Relaxed structures from a DFT study of these cases:
- solid Mg(C8H21N2Si)2 (C8H21N2Si has SMILES CN(C)CCC[N-][Si](C)(C)C); molecular crystal, 4 formula units per primitive cell
- gaseous Mg(C8H21N2Si)2 (C8H21N2Si has SMILES CN(C)CCC[N-][Si](C)(C)C); 4 formula units per primitive cell

They can include metastable forms, forms that only their symmetry keeps from distorting, and reference structures, such as a clean host or a free molecule. Many lattices were held, and may come from another functional.

The crystal (Mg(C8H21N2Si)2), relaxed in rev-vdW-DF2 with the lattice free:
{"group": "P-1", "cell": {"a": 10.183, "b": 14.829, "c": 16.647, "alpha": 111.17, "beta": 93.53, "gamma": 93.49}, "sites": [["C", "2i", 0.0048, 0.6349, 0.2315], ["C", "2i", 0.013, 0.8683, 0.6149], ["C", "2i", 0.016, 0.182, 0.9299], ["C", "2i", 0.016, 0.6706, 0.7964], ["C", "2i", 0.0955, 0.0955, 0.8852], ["C", "2i", 0.1129, 0.1542, 0.4461], ["C", "2i", 0.1325, 0.2574, 0.5146], ["C", "2i", 0.1445, 0.6126, 0.5578], ["C", "2i", 0.147, 0.9559, 0.5455], ["C", "2i", 0.1608, 0.54, 0.4057], ["C", "2i", 0.1644, 0.8813, 0.3166], ["C", "2i", 0.1712, 0.4641, 0.0712], ["C", "2i", 0.1833, 0.6491, 0.9469], ["C", "2i", 0.1983, 0.8389, 0.9205], ["C", "2i", 0.2083, 0.131, 0.1917], ["C", "2i", 0.2263, 0.4464, 0.7007], ["C", "2i", 0.2327, 0.2461, 0.7111], ["C", "2i", 0.2416, 0.1203, 0.8786], ["C", "2i", 0.2509, 0.8855, 0.6385], ["C", "2i", 0.2883, 0.3957, 0.9468], ["C", "2i", 0.3285, 0.3036, 0.3518], ["C", "2i", 0.3374, 0.0768, 0.9956], ["C", "2i", 0.3553, 0.6263, 0.5027], ["C", "2i", 0.3612, 0.7405, 0.22], ["C", "2i", 0.4101, 0.4612, 0.0876], ["C", "2i", 0.4264, 0.472, 0.1825], ["C", "2i", 0.4387, 0.6453, 0.4363], ["C", "2i", 0.4424, 0.7487, 0.4353], ["C", "2i", 0.4594, 0.9337, 0.3595], ["C", "2i", 0.4601, 0.3802, 0.199], ["C", "2i", 0.4624, 0.1838, 0.9459], ["C", "2i", 0.4925, 0.8292, 0.7627], ["H", "2i", 0.0092, 0.9385, 0.6696], ["H", "2i", 0.0187, 0.8116, 0.6432], ["H", "2i", 0.0272, 0.2332, 0.8945], ["H", "2i", 0.0368, 0.6122, 0.5462], ["H", "2i", 0.0377, 0.2813, 0.2287], ["H", "2i", 0.038, 0.6955, 0.212], ["H", "2i", 0.0394, 0.4252, 0.8271], ["H", "2i", 0.0498, 0.3959, 0.2167], ["H", "2i", 0.051, 0.0588, 0.8178], ["H", "2i", 0.0534, 0.5405, 0.3944], ["H", "2i", 0.0712, 0.9441, 0.492], ["H", "2i", 0.0782, 0.843, 0.3313], ["H", "2i", 0.0809, 0.426, 0.0304], ["H", "2i", 0.0833, 0.042, 0.9167], ["H", "2i", 0.09, 0.8468, 0.0853], ["H", "2i", 0.0936, 0.6099, 0.2554], ["H", "2i", 0.1023, 0.6495, 0.7589], ["H", "2i", 0.1189, 0.1015, 0.4788], ["H", "2i", 0.1262, 0.3087, 0.4795], ["H", "2i", 0.1283, 0.5785, 0.9352], ["H", "2i", 0.1334, 0.0245, 0.5994], ["H", "2i", 0.1403, 0.1394, 0.1411], ["H", "2i", 0.1453, 0.8784, 0.2497], ["H", "2i", 0.1487, 0.13, 0.2446], ["H", "2i", 0.1506, 0.8879, 0.8935], ["H", "2i", 0.1583, 0.4699, 0.1378], ["H", "2i", 0.1663, 0.5001, 0.6882], ["H", "2i", 0.1668, 0.5437, 0.5655], ["H", "2i", 0.1693, 0.9582, 0.3597], ["H", "2i", 0.1738, 0.1871, 0.7218], ["H", "2i", 0.1795, 0.6729, 0.6184], ["H", "2i", 0.184, 0.4711, 0.4128], ["H", "2i", 0.1866, 0.5381, 0.0699], ["H", "2i", 0.1961, 0.1431, 0.4048], ["H", "2i", 0.1977, 0.3534, 0.9092], ["H", "2i", 0.2071, 0.5452, 0.3494], ["H", "2i", 0.2186, 0.6811, 0.0163], ["H", "2i", 0.2255, 0.3218, 0.3595], ["H", "2i", 0.2363, 0.8822, 0.988], ["H", "2i", 0.2379, 0.2683, 0.541], ["H", "2i", 0.2403, 0.0551, 0.0112], ["H", "2i", 0.2446, 0.8267, 0.664], ["H", "2i", 0.2447, 0.9615, 0.522], ["H", "2i", 0.2457, 0.0587, 0.1645], ["H", "2i", 0.2504, 0.1773, 0.8507], ["H", "2i", 0.2522, 0.9555, 0.6936], ["H", "2i", 0.2709, 0.6347, 0.9097], ["H", "2i", 0.272, 0.4804, 0.7678], ["H", "2i", 0.2833, 0.0556, 0.8331], ["H", "2i", 0.2842, 0.8131, 0.8839], ["H", "2i", 0.2851, 0.6785, 0.1962], ["H", "2i", 0.2915, 0.2119, 0.6562], ["H", "2i", 0.2955, 0.4672, 0.9394], ["H", "2i", 0.3033, 0.2827, 0.7684], ["H", "2i", 0.3065, 0.4336, 0.6573], ["H", "2i", 0.3377, 0.4994, 0.2151], ["H", "2i", 0.3438, 0.8848, 0.608], ["H", "2i", 0.3525, 0.2628, 0.3938], ["H", "2i", 0.3622, 0.7758, 0.1718], ["H", "2i", 0.3745, 0.3578, 0.9205], ["H", "2i", 0.3748, 0.0126, 0.9472], ["H", "2i", 0.3774, 0.5564, 0.5089], ["H", "2i", 0.3832, 0.6839, 0.5667], ["H", "2i", 0.3927, 0.3724, 0.3764], ["H", "2i", 0.4055, 0.103, 0.0546], ["H", "2i", 0.4069, 0.7743, 0.7378], ["H", "2i", 0.4083, 0.5922, 0.3706], ["H", "2i", 0.4176, 0.5341, 0.0826], ["H", "2i", 0.4407, 0.0892, 0.634], ["H", "2i", 0.4438, 0.992, 0.4211], ["H", "2i", 0.4484, 0.6436, 0.8338], ["H", "2i", 0.458, 0.7116, 0.2234], ["H", "2i", 0.4584, 0.9654, 0.3087], ["H", "2i", 0.4593, 0.3685, 0.5473], ["H", "2i", 0.4604, 0.239, 0.9163], ["H", "2i", 0.4715, 0.8797, 0.8268], ["H", "2i", 0.4752, 0.7869, 0.9924], ["H", "2i", 0.477, 0.2459, 0.6053], ["H", "2i", 0.4799, 0.7994, 0.5021], ["H", "2i", 0.4917, 0.4219, 0.054], ["H", "2i", 0.4924, 0.4706, 0.7862], ["H", "2i", 0.4928, 0.4046, 0.2693], ["H", "2i", 0.4928, 0.8797, 0.0987], ["H", "2i", 0.4978, 0.8709, 0.7196], ["Mg", "2i", 0.1514, 0.7489, 0.454], ["Mg", "2i", 0.2417, 0.272, 0.0619], ["N", "2i", 0.042, 0.2776, 0.5829], ["N", "2i", 0.051, 0.2302, 0.0231], ["N", "2i", 0.1383, 0.8726, 0.5744], ["N", "2i", 0.2097, 0.6239, 0.4848], ["N", "2i", 0.2843, 0.4076, 0.0385], ["N", "2i", 0.3176, 0.7758, 0.4058], ["N", "2i", 0.3278, 0.1554, 0.9614], ["N", "2i", 0.3531, 0.3021, 0.1725], ["Si", "2i", 0.0775, 0.7341, 0.9144], ["Si", "2i", 0.1195, 0.3308, 0.685], ["Si", "2i", 0.3259, 0.8289, 0.3301], ["Si", "2i", 0.349, 0.2311, 0.234]]}

A free molecule (16 C, 42 H, 1 Mg, 4 N and 2 Si atoms), relaxed in rev-vdW-DF2:
65
pbc="F F F"
H -1.612 1.585 2.723
H -0.178 1.357 3.716
H -1.419 -1.722 -2.742
H 0.006 -1.374 -3.712
H -1.722 -0.342 4.239
H -0.345 -1.113 3.444
H -1.666 0.189 -4.265
H -0.377 1.075 -3.443
H 0.163 -2.322 1.796
H -0.36 -3.027 0.247
H -1.184 -3.511 1.778
H -3.278 -2.931 0.656
H -2.363 -2.392 -0.793
H -3.509 -1.277 0.015
H -0.014 2.328 -1.788
H -0.626 2.978 -0.246
H -1.464 3.39 -1.791
H -3.517 2.616 -0.71
H -2.581 2.163 0.755
H -3.605 0.947 -0.072
H -2.697 -1.973 2.828
H -3.019 -0.381 2.099
H -2.809 1.724 -2.872
H -3.002 0.109 -2.15
H 0.568 4.183 1.711
H 2.195 4.219 2.433
H 0.811 3.652 3.391
H 2.35 0.961 3.975
H 3.691 1.768 3.132
H 3.172 0.138 2.629
H 2.152 1.167 -0.601
H 3.494 2.037 0.165
H 2.094 2.937 -0.451
H 2.479 -0.719 -3.934
H 3.883 -1.407 -3.087
H 3.211 0.163 -2.574
H 0.995 -4.116 -1.701
H 2.625 -3.992 -2.407
H 1.202 -3.56 -3.378
H 2.298 -0.938 0.613
H 2.314 -2.712 0.503
H 3.681 -1.769 -0.124
N 0.131 0.952 1.634
N 0.245 -0.942 -1.626
C -0.706 0.936 2.833
C -0.57 -0.999 -2.838
C -1.208 -0.449 3.266
C -1.183 0.339 -3.282
C -0.706 -2.675 1.228
C -2.766 -2.072 0.178
C -0.922 2.599 -1.234
C -2.936 1.807 -0.222
C -2.216 -1.106 2.325
C -2.262 0.902 -2.36
C 1.256 3.641 2.382
C 2.812 1.117 2.985
C 2.396 2.01 0.065
C 2.946 -0.842 -2.942
C 1.634 -3.509 -2.364
C 2.582 -1.786 -0.031
N -1.667 -1.57 1.022
N -1.782 1.411 -1.048
Mg -0.46 -0.024 -0.002
Si 1.574 1.875 1.767
Si 1.772 -1.721 -1.742
